Relaxed surfaces of Ba3Ir2O9 (R-3c)

Miller indices refer to the conventional cell with roughly a = 10.2 Å, c = 14.3 Å. A slab's termination, or an adsorbate's site, needn't be the most stable one. Unless it was free, the lattice is the bulk crystal's, which may come from another functional.

A (01-12) slab with H added as an adsorbate (12 Ba, 1 H, 8 Ir and 36 O atoms, net moment 1 μB), relaxed in r2SCAN with the first 16 atoms held:
57
Lattice="7.4478 0 0 0 10.0419 0 0 0 26.5961" pbc="T T F"
O 5.52 1.029 6.698
O 1.795 3.986 6.7
O 2.965 6.568 7.518
O 6.686 8.487 7.518
Ba 2.956 1.664 7.66
Ba 6.677 3.356 7.665
Ir 6.08 0.04 8.148
Ir 2.355 4.976 8.15
O 0.332 0.864 8.308
O 4.054 4.15 8.314
O 0.473 5.698 8.516
O 4.198 9.365 8.517
O 5.224 1.524 9.344
O 1.497 3.496 9.349
Ba 5.164 6.752 9.316
Ba 1.445 8.31 9.308
O 2.507 5.759 10.069
O 6.229 9.302 10.069
O 2.698 0.832 10.234
O 6.424 4.191 10.237
Ir 4.364 0.012 10.411
Ir 0.64 5.012 10.414
Ba 0.096 1.666 11.142
Ba 3.815 3.357 11.145
O 0.071 6.662 11.061
O 3.788 8.406 11.058
O 4.944 0.796 11.998
O 1.224 4.23 11.998
O 4.859 5.814 12.094
O 1.103 9.258 12.129
Ba 2.268 6.693 12.945
O 2.263 1.646 13.025
O 6.027 3.387 13.027
Ba 5.981 8.384 12.969
Ir 1.718 0.004 13.707
Ir 5.448 5.032 13.678
O 7.109 5.862 13.848
O 3.374 9.201 13.821
O 3.583 4.278 14.028
O 7.284 0.746 14.107
O 4.582 6.548 14.738
Ba 4.643 1.71 14.765
Ba 0.936 3.303 14.793
O 0.853 8.505 14.776
O 1.944 0.693 15.578
O 5.624 4.359 15.576
O 2.034 5.878 15.779
Ir 3.738 5.067 15.946
O 5.701 9.201 15.87
Ir 0.057 9.946 15.952
Ba 6.842 6.724 16.408
Ba 3.204 8.401 16.411
O 3.146 3.474 16.597
O 6.754 1.634 16.672
O 4.3 6.056 17.397
H 6.364 1.521 17.546
O 0.619 9.074 17.452

A (01-12) slab with H added as an adsorbate (12 Ba, 1 H, 8 Ir and 36 O atoms, net moment 1 μB), relaxed in r2SCAN with the first 16 atoms held:
57
Lattice="7.4478 0 0 0 10.0419 0 0 0 26.5961" pbc="T T F"
O 5.52 1.029 6.698
O 1.795 3.986 6.7
O 2.965 6.568 7.518
O 6.686 8.487 7.518
Ba 2.956 1.664 7.66
Ba 6.677 3.356 7.665
Ir 6.08 0.04 8.148
Ir 2.355 4.976 8.15
O 0.332 0.864 8.308
O 4.054 4.15 8.314
O 0.473 5.698 8.516
O 4.198 9.365 8.517
O 5.224 1.524 9.344
O 1.497 3.496 9.349
Ba 5.164 6.752 9.316
Ba 1.445 8.31 9.308
O 2.507 5.759 10.073
O 6.233 9.301 10.068
O 2.699 0.829 10.234
O 6.418 4.191 10.24
Ir 4.365 0.011 10.412
Ir 0.638 5.008 10.414
O 0.07 6.659 11.065
O 3.794 8.4 11.057
Ba 0.09 1.666 11.154
Ba 3.823 3.354 11.163
O 4.944 0.793 11.995
O 1.221 4.227 11.997
O 4.839 5.834 12.121
O 1.145 9.223 12.084
Ba 2.301 6.7 12.876
Ba 6.009 8.354 12.948
O 2.282 1.619 13.011
O 6.006 3.398 13.053
Ir 5.397 5.042 13.713
Ir 1.725 10.011 13.668
O 3.392 9.198 13.843
O 7.087 5.851 13.913
O 7.304 0.712 14.005
O 3.55 4.281 14.042
Ba 4.631 1.728 14.768
Ba 0.896 3.28 14.772
O 4.508 6.534 14.79
O 0.886 8.49 14.755
O 1.884 0.668 15.559
O 5.595 4.34 15.606
O 5.745 9.188 15.774
Ir 0.01 9.996 15.932
Ir 3.767 4.988 16.041
O 1.845 5.741 16.447
Ba 3.127 8.396 16.437
O 3.11 3.367 16.522
Ba 6.713 6.734 16.471
O 6.848 1.55 16.554
H 1.862 5.558 17.398
O 4.289 6.123 17.424
O 0.561 9.028 17.398

A (01-12) slab with H added as an adsorbate (12 Ba, 1 H, 8 Ir and 36 O atoms, net moment 1 μB), relaxed in r2SCAN with the first 16 atoms held:
57
Lattice="7.4478 0 0 0 10.0419 0 0 0 26.5961" pbc="T T F"
O 5.52 1.029 6.698
O 1.795 3.986 6.7
O 2.965 6.568 7.518
O 6.686 8.487 7.518
Ba 2.956 1.664 7.66
Ba 6.677 3.356 7.665
Ir 6.08 0.04 8.148
Ir 2.355 4.976 8.15
O 0.332 0.864 8.308
O 4.054 4.15 8.314
O 0.473 5.698 8.516
O 4.198 9.365 8.517
O 5.224 1.524 9.344
O 1.497 3.496 9.349
Ba 5.164 6.752 9.316
Ba 1.445 8.31 9.308
O 2.502 5.761 10.069
O 6.24 9.302 10.064
O 2.704 0.83 10.249
O 6.417 4.205 10.231
Ir 4.375 0.008 10.416
Ir 0.635 5.018 10.41
Ba 0.108 1.647 11.126
O 0.072 6.668 11.065
O 3.792 8.407 11.073
Ba 3.792 3.339 11.153
O 4.977 0.786 11.995
O 1.207 4.231 11.996
O 4.824 5.854 12.106
O 1.097 9.255 12.166
O 5.99 3.394 12.962
Ba 2.253 6.722 12.95
O 2.291 1.642 13.12
Ba 5.94 8.374 13.055
Ir 5.38 5.011 13.668
Ir 1.666 10.008 13.735
O 3.527 4.246 13.949
O 7.04 5.851 13.885
O 3.386 9.235 13.926
O 7.303 0.702 14.124
Ba 0.82 3.376 14.591
Ba 4.668 1.626 14.692
O 4.493 6.453 14.798
O 0.876 8.537 14.816
O 5.523 4.236 15.53
O 1.947 5.751 15.748
O 1.984 0.635 15.882
Ir 3.634 4.909 15.906
O 5.68 9.012 15.932
Ir 7.39 9.911 16.096
H 2.145 1.52 16.263
O 2.987 3.267 16.434
Ba 6.77 6.579 16.501
Ba 3.144 8.244 16.486
O 6.762 1.477 16.574
O 4.167 5.809 17.416
O 0.512 8.752 17.411

A (01-12) slab with H added as an adsorbate (12 Ba, 1 H, 8 Ir and 36 O atoms, net moment 1 μB), relaxed in r2SCAN with the first 16 atoms held:
57
Lattice="7.4478 0 0 0 10.0419 0 0 0 26.5961" pbc="T T F"
O 5.52 1.029 6.698
O 1.795 3.986 6.7
O 2.965 6.568 7.518
O 6.686 8.487 7.518
Ba 2.956 1.664 7.66
Ba 6.677 3.356 7.665
Ir 6.08 0.04 8.148
Ir 2.355 4.976 8.15
O 0.332 0.864 8.308
O 4.054 4.15 8.314
O 0.473 5.698 8.516
O 4.198 9.365 8.517
O 5.224 1.524 9.344
O 1.497 3.496 9.349
Ba 5.164 6.752 9.316
Ba 1.445 8.31 9.308
O 2.504 5.758 10.068
O 6.232 9.302 10.07
O 2.699 0.833 10.232
O 6.421 4.194 10.239
Ir 4.364 0.013 10.412
Ir 0.639 5.013 10.413
Ba 0.094 1.662 11.139
Ba 3.816 3.355 11.145
O 0.065 6.662 11.059
O 3.792 8.405 11.06
O 4.945 0.796 11.996
O 1.22 4.231 12.001
O 4.817 5.808 12.126
O 1.14 9.254 12.095
Ba 5.989 8.38 12.949
O 2.305 1.641 13.025
O 5.984 3.382 13.031
Ba 2.257 6.69 12.964
Ir 5.43 5.023 13.707
Ir 1.725 10.038 13.678
O 7.085 5.872 13.822
O 3.387 9.211 13.852
O 7.308 0.754 14.026
O 3.555 4.281 14.11
Ba 0.919 3.325 14.737
O 0.859 8.527 14.742
Ba 4.653 1.73 14.807
O 4.558 6.564 14.77
O 1.901 0.676 15.575
O 5.662 4.339 15.579
O 5.759 9.2 15.786
O 1.965 5.85 15.886
Ir 0.016 10.013 15.947
Ir 3.775 5.125 15.959
Ba 6.922 6.674 16.411
Ba 3.119 8.348 16.412
O 6.873 1.565 16.593
O 3.051 3.411 16.699
O 4.352 6.01 17.448
O 0.58 9.022 17.396
H 2.542 3.566 17.502

A (01-12) slab with H added as an adsorbate (12 Ba, 1 H, 8 Ir and 36 O atoms, net moment 1 μB), relaxed in r2SCAN with the first 16 atoms held:
57
Lattice="7.4478 0 0 0 10.0419 0 0 0 26.5961" pbc="T T F"
O 5.52 1.029 6.698
O 1.795 3.986 6.7
O 2.965 6.568 7.518
O 6.686 8.487 7.518
Ba 2.956 1.664 7.66
Ba 6.677 3.356 7.665
Ir 6.08 0.04 8.148
Ir 2.355 4.976 8.15
O 0.332 0.864 8.308
O 4.054 4.15 8.314
O 0.473 5.698 8.516
O 4.198 9.365 8.517
O 5.224 1.524 9.344
O 1.497 3.496 9.349
Ba 5.164 6.752 9.316
Ba 1.445 8.31 9.308
O 2.505 5.756 10.07
O 6.231 9.301 10.07
O 2.7 0.833 10.234
O 6.418 4.197 10.234
Ir 4.364 0.012 10.412
Ir 0.638 5.012 10.413
Ba 0.094 1.666 11.144
Ba 3.816 3.359 11.139
O 0.065 6.66 11.063
O 3.793 8.404 11.059
O 4.944 0.794 11.998
O 1.214 4.225 11.999
O 4.828 5.818 12.139
O 1.138 9.247 12.092
Ba 5.991 8.361 12.94
O 2.294 1.636 13.029
O 6.005 3.384 13.003
Ba 2.255 6.672 12.976
Ir 5.444 5.011 13.708
Ir 1.722 10.029 13.675
O 7.094 5.859 13.843
O 3.386 9.201 13.843
O 7.303 0.743 14.024
O 3.548 4.254 14.044
O 0.86 8.515 14.738
Ba 4.666 1.697 14.756
Ba 0.92 3.299 14.794
O 4.57 6.509 14.829
O 1.893 0.672 15.573
O 5.667 4.295 15.572
O 5.762 9.17 15.771
Ir 3.733 4.989 15.907
O 1.995 5.894 15.864
Ir 0.011 9.995 15.943
Ba 6.934 6.659 16.405
Ba 3.124 8.349 16.407
O 6.855 1.542 16.59
O 3.184 3.446 16.665
O 0.57 9.004 17.394
O 4.266 6.091 17.571
H 3.968 5.615 18.352

A (01-12) slab (12 Ba, 8 Ir and 36 O atoms), relaxed in r2SCAN with the first 16 atoms held:
56
Lattice="7.4478 0 0 0 10.0419 0 0 0 26.5961" pbc="T T F"
O 5.52 1.029 6.698
O 1.795 3.986 6.7
O 2.965 6.568 7.518
O 6.686 8.487 7.518
Ba 2.956 1.664 7.66
Ba 6.677 3.356 7.665
Ir 6.08 0.04 8.148
Ir 2.355 4.976 8.15
O 0.332 0.864 8.308
O 4.054 4.15 8.314
O 0.473 5.698 8.516
O 4.198 9.365 8.517
O 5.224 1.524 9.344
O 1.497 3.496 9.349
Ba 5.164 6.752 9.316
Ba 1.445 8.31 9.308
O 2.506 5.758 10.07
O 6.23 9.303 10.071
O 2.698 0.833 10.233
O 6.421 4.192 10.237
Ir 4.363 0.013 10.412
Ir 0.639 5.012 10.414
Ba 0.09 1.667 11.143
Ba 3.812 3.355 11.147
O 0.069 6.662 11.062
O 3.791 8.406 11.062
O 4.94 0.798 11.997
O 1.217 4.228 11.999
O 4.861 5.818 12.095
O 1.138 9.249 12.097
Ba 2.267 6.692 12.947
Ba 5.988 8.38 12.949
O 2.287 1.641 13.032
O 6.01 3.385 13.032
Ir 5.44 5.035 13.68
Ir 1.715 10.034 13.682
O 7.105 5.854 13.857
O 3.38 9.214 13.861
O 7.295 0.743 14.023
O 3.572 4.289 14.024
O 4.58 6.551 14.744
O 0.853 8.523 14.75
Ba 4.633 1.737 14.786
Ba 0.914 3.295 14.779
O 1.88 0.682 15.577
O 5.604 4.348 15.578
O 2.025 5.898 15.78
O 5.746 9.182 15.785
Ir 3.724 5.071 15.943
Ir 7.446 10.007 15.945
Ba 6.85 6.691 16.428
Ba 3.123 8.384 16.433
O 6.84 1.559 16.576
O 3.112 3.48 16.577
O 4.285 6.062 17.393
O 0.559 9.017 17.395

A (10-11) slab (12 Ba, 8 Ir and 36 O atoms), relaxed in r2SCAN:
56
Lattice="7.4478 0 0 -0.678 7.4169 0 0 0 31.688" pbc="T T F"
O 2.476 5.935 7.996
O -0.18 5.878 9.247
O 1.252 3.497 9.271
Ir 1.776 5.22 9.448
Ba 4.589 7.02 9.392
O 3.558 4.69 10.121
O 1.928 7.076 10.335
O 0.027 0.985 10.357
Ba 6.154 3.623 10.399
Ir 0.04 6.816 11.011
O 0.944 5.027 11.375
O 4.877 1.275 11.526
Ba 2.255 2.444 11.531
O 5.824 6.079 11.54
O 1.258 0.022 12.693
O 7.087 2.557 12.766
Ba 3.099 6.2 12.785
O 4.564 3.645 12.912
Ir 5.433 1.835 13.232
O 6.007 0.227 13.949
O 3.57 1.532 13.987
O 2.037 3.844 14.007
Ba 6.839 5.16 13.988
Ir 3.689 3.428 14.743
O 5.574 2.698 15.078
Ba 0.841 1.52 15.193
O 4.25 5.13 15.223
O 1.608 6.467 15.287
O 3.127 2.809 16.398
Ba 4.572 0.339 16.492
O 0.485 4.146 16.462
O 6.609 6.577 16.607
Ir 1.046 5.847 16.942
O 1.844 0.327 17.698
O 6.855 1.632 17.736
Ba 5.344 4.115 17.697
O 2.699 5.432 17.677
Ir 7.428 0.024 18.453
O 0.171 5.631 18.773
Ba 1.636 3.075 18.9
O 5.097 6.719 18.919
O 4.155 1.837 18.992
O 6.359 3.196 20.145
O 0.536 0.584 20.158
Ba 2.48 6.832 20.154
O 3.791 4.249 20.31
Ir 4.695 2.459 20.674
O 5.387 0.874 21.328
Ba 6.029 5.652 21.286
O 2.808 2.2 21.35
O 1.178 4.585 21.564
Ir 2.959 4.056 22.237
Ba 0.146 2.256 22.293
O 4.916 3.398 22.438
O 3.483 5.779 22.414
O 2.259 3.341 23.69

A (12-32) slab (24 Ba, 16 Ir and 72 O atoms), relaxed in r2SCAN with the first 52 atoms held:
112
Lattice="11.0017 0 0 0.918 12.4686 0 0 0 29.5766" pbc="T T F"
O 4.913 0.497 12.269
Ba 10.48 0.454 12.3
Ba 3.898 10.846 12.325
O 9.399 10.717 12.419
Ir 7.746 2.847 12.704
O 4.635 8.086 12.748
Ir 8.205 9.081 12.704
O 1.085 10.167 12.817
O 6.71 10.174 12.826
O 10.077 8.273 12.86
O 10.873 5.321 13.308
Ba 5.438 5.363 13.275
Ba 1.899 7.443 13.325
O 7.466 7.485 13.293
O 8.261 4.533 13.741
O 0.626 2.632 13.774
O 6.251 2.639 13.783
Ir 10.134 3.725 13.896
O 2.702 4.72 13.853
Ir 10.593 9.959 13.896
O 8.94 2.089 14.181
Ba 3.439 1.96 14.276
O 2.424 12.309 14.331
Ba 7.858 12.352 14.301
O 8.72 9.57 14.622
O 10.595 11.61 14.743
O 3.161 9.621 14.833
O 5.035 11.661 14.955
O 11.332 8.922 15.246
Ba 9.399 6.802 15.301
Ba 5.897 8.879 15.276
O 3.898 6.674 15.395
O 10.136 4.043 15.724
Ir 2.704 5.038 15.68
Ir 3.163 11.272 15.68
O 4.576 4.229 15.836
O 1.21 6.13 15.802
O 6.586 6.123 15.793
O 5.372 1.277 16.284
Ba 10.939 1.319 16.252
O 1.965 3.441 16.269
Ba 7.399 3.399 16.301
O 2.76 0.489 16.717
O 8.202 0.676 16.829
O 1.669 11.064 16.759
O 7.045 11.057 16.75
Ir 5.092 5.915 16.873
Ir 5.551 12.15 16.873
O 4.357 10.513 17.158
Ba 2.358 8.308 17.277
O 7.925 8.265 17.307
Ba 9.858 10.385 17.252
O 2.559 12.454 7.944
O 1.448 8.053 8.491
Ba 3.437 9.959 8.554
O 2.186 5.217 8.944
O 4.089 7.264 9.039
O 2.859 2.168 9.469
Ba 4.871 4.437 9.558
Ir 1.693 0.543 9.667
Ir 2.226 6.877 9.699
O 0.175 1.535 9.863
O 5.568 1.733 9.865
O 4.538 12.192 9.922
O 5.369 9.378 10.346
O 1.847 11.358 10.29
Ba 11.084 9.324 10.487
Ba 7.229 11.613 10.562
O 6.125 6.608 10.829
O 0.666 6.674 10.766
O 2.773 8.566 10.791
Ir 4.058 1.47 10.884
Ir 4.665 7.749 10.91
O 8.288 8.793 10.871
O 3.441 6.111 11.192
Ba 1.4 3.801 11.263
O 6.971 3.926 11.403
Ba 8.86 5.971 11.442
O 2.211 1.047 11.644
O 4.043 3.159 11.725
O 7.725 1.164 11.916
O 9.622 3.273 11.993
O 3.216 5.49 17.584
O 5.113 7.598 17.661
O 8.795 5.604 17.851
O 10.626 7.716 17.932
Ba 3.978 2.791 18.134
O 5.867 4.836 18.173
Ba 0.436 4.962 18.313
O 9.396 2.652 18.385
Ir 8.172 1.014 18.667
O 6.713 2.155 18.748
Ir 8.78 7.293 18.692
O 5.468 12.437 18.705
O 10.065 0.197 18.785
O 1.169 2.089 18.81
Ba 6.526 9.618 19.014
Ba 2.672 11.907 19.089
O 8.387 11.853 19.232
O 0.907 9.873 19.286
O 7.269 7.03 19.711
O 1.662 7.228 19.713
O 9.218 9.04 19.654
Ir 10.612 1.886 19.877
Ir 11.145 8.22 19.909
Ba 7.966 4.326 20.018
O 9.979 6.594 20.108
O 8.749 1.499 20.537
O 10.652 3.545 20.632
Ba 10.319 11.272 21.022
O 0.388 0.71 21.085
O 11.197 8.778 21.633

A (21-31) slab (24 Ba, 16 Ir and 72 O atoms), relaxed in r2SCAN:
112
Lattice="7.4478 0 0 2.0341 17.1292 0 0 0 30.1091" pbc="T T F"
O 6.706 11.937 8.112
O 7.014 14.854 8.116
Ba 4.764 16.456 8.526
O 4.515 13.737 8.574
O 0.702 1.374 9.016
O 2.201 15.656 9.003
Ir 6.222 13.357 9.14
O 5.312 0.134 9.466
Ba 5.827 2.809 9.664
Ir 7.98 15.519 9.719
O 8.129 13.47 9.969
O 3.194 2.023 10.146
O 3.641 4.75 10.085
Ba 7.979 10.861 10.193
O 6.087 15.001 10.433
O 1.153 3.615 10.638
O 5.708 12.18 10.587
Ir 1.298 1.577 10.731
Ba 1.548 6.436 10.727
O 6.308 5.502 11.038
Ba 3.425 14.13 11.045
O 3.854 16.935 11.041
O 6.652 8.323 11.159
Ir 3.051 3.609 11.39
O 8.555 15.703 11.512
O 7.077 1.529 11.592
O 4.058 7.273 11.592
Ba 4.434 10.086 11.752
O 1.728 8.928 11.991
Ba 4.399 0.272 12.12
O 4.715 3.163 12.124
O 2.195 11.814 12.087
Ir 5.733 6.798 12.21
O 2.163 2.144 12.518
O 2.504 4.903 12.652
O 6.989 10.622 12.675
Ba 7.201 13.607 12.654
Ir 7.542 8.858 12.911
O 7.648 6.833 13.018
Ba 7.321 3.836 13.21
O 4.958 15.237 13.234
O 4.56 12.493 13.327
O 5.661 8.398 13.546
O 5.193 5.702 13.618
Ba 2.749 17.025 13.676
O 2.536 14.018 13.769
Ir 2.679 11.996 13.898
O 3.264 10.251 14.213
Ba 2.916 7.326 14.284
O 7.658 15.951 14.301
O 5.961 1.589 14.456
Ir 4.413 14.093 14.583
Ba 3.584 3.345 14.747
O 8.12 8.982 14.672
O 8.468 11.912 14.711
O 3.412 0.518 14.797
O 6.063 13.667 15.311
O 1.006 2.273 15.396
O 1.355 5.203 15.435
Ba 5.89 10.841 15.361
Ir 5.061 0.092 15.525
O 3.514 12.596 15.651
Ba 6.559 6.86 15.824
O 3.851 15.363 15.806
O 6.211 3.934 15.894
Ir 6.796 2.19 16.209
O 6.938 0.167 16.338
Ba 8.76 14.289 16.432
O 4.282 8.483 16.489
O 3.814 5.788 16.561
O 4.914 1.693 16.78
Ba 2.153 10.349 16.898
O 6.55 16.077 16.874
O 1.827 7.353 17.089
Ir 1.933 5.328 17.195
O 2.486 3.563 17.432
Ba 2.274 0.579 17.453
O 6.971 9.282 17.455
O 7.312 12.042 17.589
Ir 3.742 7.388 17.898
O 7.28 2.372 18.02
O 4.76 11.023 17.983
Ba 5.076 13.913 17.987
O 7.746 5.258 18.116
Ba 5.041 4.1 18.355
O 5.417 6.912 18.515
O 2.398 12.656 18.516
O 2.954 15.611 18.596
Ir 6.424 10.576 18.718
O 2.823 5.863 18.948
Ba 6.049 0.056 19.062
O 3.167 8.683 19.069
O 7.655 14.379 19.066
Ba 7.927 7.75 19.38
Ir 8.176 12.608 19.376
O 3.766 2.006 19.52
O 8.322 10.57 19.469
O 5.421 16.314 19.674
Ba 1.495 3.325 19.914
O 5.834 9.436 20.023
O 6.281 12.162 19.961
O 1.346 0.716 20.138
Ba 3.648 11.377 20.443
Ir 3.528 15.796 20.389
O 4.163 14.052 20.641
Ir 3.253 0.829 20.967
O 8.773 12.811 21.092
O 1.86 15.659 21.105
O 4.959 0.448 21.533
Ba 6.745 14.859 21.581
O 2.768 2.249 21.995
O 4.495 16.461 21.992
